Relaxed surfaces of PdSnTe (P213)

Miller indices refer to the conventional cell with roughly a = 6.6 Å. A slab's termination, or an adsorbate's site, needn't be the most stable one. Unless it was free, the lattice is the bulk crystal's, which may come from another functional.

A (100) slab (8 Pd, 8 Sn and 8 Te atoms), relaxed in r2SCAN:
24
Lattice="6.5711 0 0 0 6.5711 0 0 0 25.8476" pbc="T T F"
Te 2.293 2.223 7.195
Sn 0.979 5.385 7.585
Pd 6.5 3.103 8.168
Pd 3.223 6.508 8.2
Te 5.673 0.721 8.733
Sn 4.052 3.995 8.745
Sn 2.421 1.08 10.516
Te 0.899 4.31 10.484
Pd 6.57 0.162 11.291
Pd 3.326 3.442 11.3
Sn 5.738 2.586 12.102
Te 4.125 5.896 12.089
Sn 0.833 5.872 13.746
Te 2.446 2.611 13.759
Pd 3.245 0.156 14.548
Pd 0.002 3.448 14.556
Sn 4.15 4.365 15.332
Te 5.672 1.024 15.364
Sn 2.519 0.71 17.103
Te 0.898 4.007 17.114
Pd 3.348 3.222 17.648
Pd 0.071 6.388 17.679
Sn 5.592 2.099 18.262
Te 4.278 5.509 18.653

A (100) slab (8 Pd, 8 Sn and 8 Te atoms), relaxed in r2SCAN:
24
Lattice="6.5711 0 0 0 6.5711 0 0 0 27.4492" pbc="T T F"
Te 4.887 0.252 7.909
Sn 4.453 3.814 8.097
Pd 6.518 2.255 8.77
Te 1.296 4.437 9.037
Sn 2.502 1.028 9.688
Pd 0.026 6.527 10.364
Pd 3.369 3.387 10.526
Sn 5.731 2.417 11.278
Te 4.168 5.798 11.35
Sn 0.837 5.695 12.808
Te 2.439 2.445 12.924
Pd 6.556 3.299 13.674
Pd 3.271 6.557 13.775
Te 5.724 0.84 14.525
Sn 4.122 4.162 14.641
Te 0.882 4.059 16.1
Sn 2.446 0.868 16.171
Pd 0.084 6.469 16.923
Pd 3.312 3.33 17.085
Sn 5.788 2.258 17.761
Te 4.582 5.42 18.412
Pd 3.232 1.031 18.68
Sn 1.167 6.043 19.352
Te 1.602 3.033 19.54

A (210) slab (16 Pd, 16 Sn and 16 Te atoms), relaxed in r2SCAN:
48
Lattice="6.5711 0 0 0 14.6934 0 0 0 26.0468" pbc="T T F"
Te 6.046 11.123 8.02
Te 4.398 7.536 8.167
Te 1.878 13.782 8.35
Sn 4.763 0.046 8.531
Te 0.398 3.252 8.551
Sn 3.863 3.763 8.574
Pd 0.168 8.661 8.699
Sn 2.625 9.67 9.048
Pd 3.802 12.076 8.955
Sn 1.108 6.183 9.189
Pd 2.414 1.622 9.316
Pd 6.434 13.095 10.018
Pd 3.527 5.839 10.167
Te 4.365 1.719 11.169
Sn 5.768 9.149 11.16
Te 5.9 5.484 11.318
Pd 0.247 2.92 11.448
Sn 4.169 12.774 11.424
Sn 1.056 0.307 11.606
Pd 3.347 10.245 11.571
Te 0.876 11.4 11.9
Sn 2.662 4.025 11.98
Te 2.577 7.713 11.976
Pd 0.066 7.382 13.026
Pd 3.352 14.658 13.02
Sn 5.948 3.322 14.067
Te 4.162 10.64 14.147
Te 5.862 14.327 14.071
Sn 4.342 7.039 14.44
Pd 0.062 11.795 14.476
Pd 3.532 4.426 14.599
Sn 0.883 9.266 14.623
Te 2.614 1.862 14.729
Te 1.079 5.628 14.878
Sn 2.482 12.891 14.887
Pd 0.241 1.508 15.88
Pd 3.148 8.945 16.029
Pd 5.7 5.725 16.731
Sn 4.393 1.163 16.858
Sn 5.911 12.37 16.999
Pd 0.516 9.964 17.091
Pd 3.453 13.379 17.348
Sn 0.578 3.584 17.473
Te 3.684 4.095 17.496
Sn 1.477 7.301 17.516
Te 5.164 8.258 17.696
Te 1.113 14.504 17.88
Te 2.76 10.917 18.027

A (201) slab (16 Pd, 16 Sn and 16 Te atoms), relaxed in r2SCAN:
48
Lattice="6.5711 0 0 0 14.6934 0 0 0 25.3013" pbc="T T F"
Sn 4.43 1.838 7.696
Pd 3.395 4.289 7.726
Te 2.24 6.692 7.722
Te 4.19 10.291 7.719
Pd 6.52 11.496 7.827
Sn 2.362 12.456 7.826
Te 5.926 4.751 8.243
Te 0.774 1.228 8.326
Pd 6.523 7.17 9.098
Pd 3.295 14.582 9.058
Sn 5.783 13.55 9.314
Sn 0.889 9.617 9.447
Sn 4.001 7.573 9.927
Sn 2.418 4.097 10.166
Pd 6.555 2.973 10.318
Pd 3.282 10.178 10.427
Te 4.101 1.78 10.798
Te 2.406 12.771 10.89
Te 5.71 10.659 11.529
Te 0.845 7.026 11.604
Pd 3.281 5.866 11.927
Pd 6.511 13.244 11.884
Sn 0.84 1.106 12.126
Sn 5.743 4.755 12.241
Sn 2.458 9.939 13.06
Sn 4.125 13.587 13.176
Pd 3.225 1.449 13.417
Pd 6.567 8.827 13.375
Te 4.13 7.667 13.697
Te 2.425 4.035 13.772
Te 5.691 1.922 14.411
Te 0.815 12.913 14.504
Pd 6.568 4.516 14.874
Pd 3.27 11.721 14.984
Sn 5.704 10.597 15.135
Sn 0.716 7.121 15.375
Sn 4.175 5.076 15.854
Sn 2.498 1.144 15.987
Pd 0.009 0.111 16.244
Pd 3.237 7.523 16.203
Te 4.059 13.465 16.976
Te 2.641 9.943 17.058
Sn 5.647 2.237 17.476
Pd 3.234 3.197 17.474
Te 0.905 4.403 17.582
Te 5.526 8.001 17.579
Pd 0.109 10.404 17.575
Sn 1.145 12.855 17.605

A (211) slab (32 Pd, 32 Sn and 32 Te atoms), relaxed in r2SCAN with the first 42 atoms held:
96
Lattice="11.3814 0 0 0 18.5858 0 0 0 25.0437" pbc="T T F"
Sn 5.216 5.806 10.503
Te 2.391 8.083 10.532
Sn 5.216 15.099 10.503
Te 2.391 17.376 10.532
Te 9.978 0 11.119
Te 9.978 9.293 11.119
Pd 0.023 2.323 11.175
Te 4.209 2.323 11.175
Sn 7.116 2.323 11.175
Sn 1.422 4.646 11.177
Pd 11.374 6.951 11.164
Pd 0.023 11.616 11.175
Te 4.209 11.616 11.175
Sn 7.116 11.616 11.175
Sn 1.422 13.939 11.177
Pd 11.374 16.243 11.164
Sn 9.009 5.81 11.845
Sn 9.009 15.103 11.845
Te 6.185 8.18 11.874
Te 6.185 17.472 11.874
Pd 3.786 0 12.538
Pd 3.786 4.666 12.505
Pd 3.786 9.293 12.538
Pd 3.786 13.958 12.505
Sn 1.422 1.16 13.186
Te 9.978 3.437 13.215
Sn 1.422 10.453 13.186
Te 9.978 12.729 13.215
Pd 7.58 2.304 13.847
Te 6.185 4.646 13.802
Pd 7.58 11.597 13.847
Te 6.185 13.939 13.802
Sn 9.009 0 13.86
Te 0.415 6.97 13.858
Sn 3.322 6.97 13.858
Pd 7.611 6.97 13.858
Sn 9.009 9.293 13.86
Te 0.415 16.263 13.858
Sn 3.322 16.263 13.858
Pd 7.611 16.263 13.858
Sn 5.216 1.164 14.527
Sn 5.216 10.456 14.527
Sn 7.941 1.257 7.435
Te 6.322 12.88 7.497
Te 3.005 13.93 7.464
Te 6.182 3.529 7.716
Sn 8.348 11.106 8.156
Te 2.509 4.733 8.292
Te 7.904 16.236 8.335
Te 7.955 6.951 8.368
Pd 4.17 11.669 8.49
Sn 10.711 16.937 8.469
Pd 3.919 2.34 8.563
Sn 10.974 6.316 8.617
Pd 3.855 7.006 8.641
Sn 5.246 9.24 8.627
Sn 5.098 18.514 8.571
Pd 10.304 0.986 8.655
Pd 3.653 16.163 8.679
Pd 0.975 14.895 8.787
Te 9.94 3.593 9.106
Te 10.227 13.078 9.077
Sn 1.554 1.375 9.196
Sn 1.792 10.802 9.353
Pd 7.536 0.005 9.804
Pd 7.592 9.268 9.847
Pd 7.634 13.925 9.765
Pd 7.539 4.654 9.85
Te 2.342 3.572 14.536
Te 2.397 12.873 14.497
Pd 0.031 4.695 15.218
Pd 0.044 13.993 15.178
Pd 11.354 0.004 15.273
Pd 0.04 9.282 15.281
Sn 9.19 6.029 15.708
Sn 9.099 15.153 15.765
Te 6.217 17.402 16.005
Sn 10.491 2.375 16.093
Te 6.389 8.031 16.242
Sn 10.793 11.667 16.182
Pd 3.729 2.344 16.332
Sn 4.734 4.799 16.342
Pd 3.726 11.633 16.315
Pd 8.597 10.275 16.371
Sn 4.939 13.967 16.411
Pd 3.7 7.221 16.463
Pd 3.758 16.396 16.476
Te 2.386 0.133 16.832
Te 7.686 2.78 16.785
Sn 1.175 6.514 16.865
Sn 1.27 15.575 16.944
Te 2.334 9.532 16.985
Pd 7.169 5.351 17.142
Te 7.759 12.742 17.072
Te 10.058 8.185 17.48
Te 10.307 17.24 17.459
